Relaxed surfaces of CsK2Sn2Pd4 (Fmm2)

Miller indices refer to the conventional cell with roughly a = 4.6 Å, b = 33.8 Å, c = 8.0 Å. A slab's termination, or an adsorbate's site, needn't be the most stable one. Unless it was free, the lattice is the bulk crystal's, which may come from another functional.

A (010) slab (2 Cs, 4 K, 8 Pd and 4 Sn atoms), relaxed in PBEsol with the first 16 atoms held:
18
Lattice="4.6456 0 0 -0.136 7.9663 0 0 0 33.5022" pbc="T T F"
K 2.861 1.01 12.695
K 0.47 4.994 12.695
Pd 0.508 2.342 15.02
Pd 2.763 6.325 15.02
Sn 2.795 3.677 15.283
Sn 0.404 7.66 15.283
Pd 2.873 1.004 15.905
Pd 0.482 4.987 15.905
Pd 4 2.995 17.598
Pd 1.609 6.978 17.598
Sn 1.668 1.686 18.219
Sn 3.923 5.669 18.219
Pd 4.027 0.35 18.482
Pd 1.636 4.333 18.482
K 3.988 3.002 20.807
K 1.597 6.985 20.807
Cs 0.371 7.828 8.521
Cs 1.634 1.815 24.982

A (010) slab (1 Cs, 2 K, 4 Pd and 2 Sn atoms), relaxed in PBEsol with the first 4 atoms held:
9
Lattice="4.577 0 0 -2.2885 4.0427 0 0 0 28.9967" pbc="T T F"
Pd 0 2.006 13.092
Sn 2.289 0.621 13.713
Pd 2.289 3.332 13.977
K 0 1.992 16.301
K 2.289 1.989 8.25
Pd 0 3.332 10.496
Sn 0 0.619 10.779
Pd 2.289 2.004 11.405
Cs 2.289 0.571 20.698
